Relaxed crystal structures

Ca2MgFeSi4O12 (C2), relaxed in r2SCAN+U:
{"group": "C2", "cell": {"a": 9.8, "b": 8.974, "c": 5.265, "beta": 105.48}, "sites": [["Ca", "2a", 0, 0, 0], ["Ca", "2b", 0, 0.6004, 0.5], ["Mg", "2a", 0, 0.39, 0], ["Fe", "2b", 0, 0.2064, 0.5], ["Si", "4c", 0.2119, 0.7047, 0.0156], ["Si", "4c", 0.2136, 0.8905, 0.5183], ["O", "4c", 0.1165, 0.3897, 0.3915], ["O", "4c", 0.1186, 0.211, 0.9053], ["O", "4c", 0.1363, 0.5493, 0.9274], ["O", "4c", 0.1382, 0.0457, 0.4274], ["O", "4c", 0.1482, 0.816, 0.7516], ["O", "4c", 0.1511, 0.7797, 0.2543]]}

MgFeInO4 (R3m), relaxed in r2SCAN+U:
{"group": "R3m", "cell": {"a": 3.351, "c": 25.515}, "sites": [["In", "3a", 0, 0, 0], ["Fe", "3a", 0, 0, 0.2134], ["Mg", "3a", 0, 0, 0.7848], ["O", "3a", 0, 0, 0.2908], ["O", "3a", 0, 0, 0.7068], ["O", "3a", 0, 0, 0.135], ["O", "3a", 0, 0, 0.8768]]}

Zn5FeScO8 (R3m), relaxed in r2SCAN+U:
{"group": "R3m", "cell": {"a": 3.258, "c": 57.206}, "sites": [["Sc", "3a", 0, 0, 0], ["Fe", "3a", 0, 0, 0.8107], ["Zn", "3a", 0, 0, 0.7187], ["Zn", "3a", 0, 0, 0.0974], ["Zn", "3a", 0, 0, 0.1906], ["Zn", "3a", 0, 0, 0.9027], ["Zn", "3a", 0, 0, 0.2814], ["O", "3a", 0, 0, 0.6845], ["O", "3a", 0, 0, 0.0631], ["O", "3a", 0, 0, 0.7752], ["O", "3a", 0, 0, 0.1441], ["O", "3a", 0, 0, 0.8464], ["O", "3a", 0, 0, 0.2251], ["O", "3a", 0, 0, 0.9371], ["O", "3a", 0, 0, 0.3156]]}

FeSc2AlO6 (P-6m2), relaxed in HSE06:
{"group": "P-6m2", "cell": {"a": 3.264, "c": 11.676}, "sites": [["Sc", "2g", 0, 0, 0.2573], ["Fe", "1c", "1/3", "2/3", 0], ["Al", "1f", "2/3", "1/3", 0.5], ["O", "1a", 0, 0, 0], ["O", "1b", 0, 0, 0.5], ["O", "2h", "1/3", "2/3", 0.1717], ["O", "2i", "2/3", "1/3", 0.3417]]}

Zn7FeGaO10 (R3m), relaxed in r2SCAN+U:
{"group": "R3m", "cell": {"a": 3.211, "c": 73.073}, "sites": [["Ga", "3a", 0, 0, 0], ["Fe", "3a", 0, 0, 0.7075], ["Zn", "3a", 0, 0, 0.0779], ["Zn", "3a", 0, 0, 0.7805], ["Zn", "3a", 0, 0, 0.1498], ["Zn", "3a", 0, 0, 0.8524], ["Zn", "3a", 0, 0, 0.2217], ["Zn", "3a", 0, 0, 0.9243], ["Zn", "3a", 0, 0, 0.2935], ["O", "3a", 0, 0, 0.6795], ["O", "3a", 0, 0, 0.0409], ["O", "3a", 0, 0, 0.7356], ["O", "3a", 0, 0, 0.1049], ["O", "3a", 0, 0, 0.8075], ["O", "3a", 0, 0, 0.1768], ["O", "3a", 0, 0, 0.8794], ["O", "3a", 0, 0, 0.2486], ["O", "3a", 0, 0, 0.9512], ["O", "3a", 0, 0, 0.3205]]}

Zn7FeScO10 (R3m), relaxed in r2SCAN+U:
{"group": "R3m", "cell": {"a": 3.259, "c": 72.54}, "sites": [["Sc", "3a", 0, 0, -0.0001], ["Fe", "3a", 0, 0, 0.7082], ["Zn", "3a", 0, 0, 0.0782], ["Zn", "3a", 0, 0, 0.7805], ["Zn", "3a", 0, 0, 0.1496], ["Zn", "3a", 0, 0, 0.8519], ["Zn", "3a", 0, 0, 0.2209], ["Zn", "3a", 0, 0, 0.9233], ["Zn", "3a", 0, 0, 0.2923], ["O", "3a", 0, 0, 0.6806], ["O", "3a", 0, 0, 0.0418], ["O", "3a", 0, 0, 0.7365], ["O", "3a", 0, 0, 0.1055], ["O", "3a", 0, 0, 0.8078], ["O", "3a", 0, 0, 0.1769], ["O", "3a", 0, 0, 0.8792], ["O", "3a", 0, 0, 0.2482], ["O", "3a", 0, 0, 0.9506], ["O", "3a", 0, 0, 0.3194]]}

Zn7FeScO10 (Pm), relaxed in r2SCAN+U:
{"group": "Pm", "cell": {"a": 5.626, "b": 3.253, "c": 24.403, "beta": 94.57}, "sites": [["Sc", "1a", 0.0033, 0, -0.0041], ["Sc", "1b", 0.5031, 0.5, -0.0016], ["Fe", "1a", 0.7087, 0, 0.1233], ["Zn", "1b", 0.2031, 0.5, 0.1177], ["Fe", "1a", 0.0763, 0, 0.2299], ["Zn", "1b", 0.5834, 0.5, 0.2376], ["Zn", "1a", 0.7799, 0, 0.3428], ["Zn", "1b", 0.2749, 0.5, 0.3401], ["Zn", "1a", 0.1488, 0, 0.4485], ["Zn", "1b", 0.6451, 0.5, 0.4478], ["Zn", "1a", 0.8499, 0, 0.5545], ["Zn", "1b", 0.3508, 0.5, 0.5551], ["Zn", "1a", 0.2201, 0, 0.6615], ["Zn", "1b", 0.7212, 0.5, 0.6616], ["Zn", "1a", 0.9243, 0, 0.7685], ["Zn", "1b", 0.4236, 0.5, 0.7679], ["Zn", "1a", 0.2959, 0, 0.875], ["Zn", "1b", 0.7927, 0.5, 0.8746], ["O", "1a", 0.6898, 0, 0.0417], ["O", "1b", 0.1793, 0.5, 0.0372], ["O", "1a", 0.0457, 0, 0.1397], ["O", "1b", 0.5486, 0.5, 0.1307], ["O", "1a", 0.7393, 0, 0.2162], ["O", "1b", 0.2385, 0.5, 0.2245], ["O", "1a", 0.098, 0, 0.3131], ["O", "1b", 0.6055, 0.5, 0.3194], ["O", "1a", 0.8066, 0, 0.4239], ["O", "1b", 0.3025, 0.5, 0.4217], ["O", "1a", 0.1759, 0, 0.5297], ["O", "1b", 0.6743, 0.5, 0.5293], ["O", "1a", 0.878, 0, 0.6359], ["O", "1b", 0.3786, 0.5, 0.6364], ["O", "1a", 0.2483, 0, 0.7427], ["O", "1b", 0.7492, 0.5, 0.743], ["O", "1a", 0.9528, 0, 0.8499], ["O", "1b", 0.4512, 0.5, 0.8492], ["O", "1a", 0.3272, 0, 0.956], ["O", "1b", 0.817, 0.5, 0.9554]]}
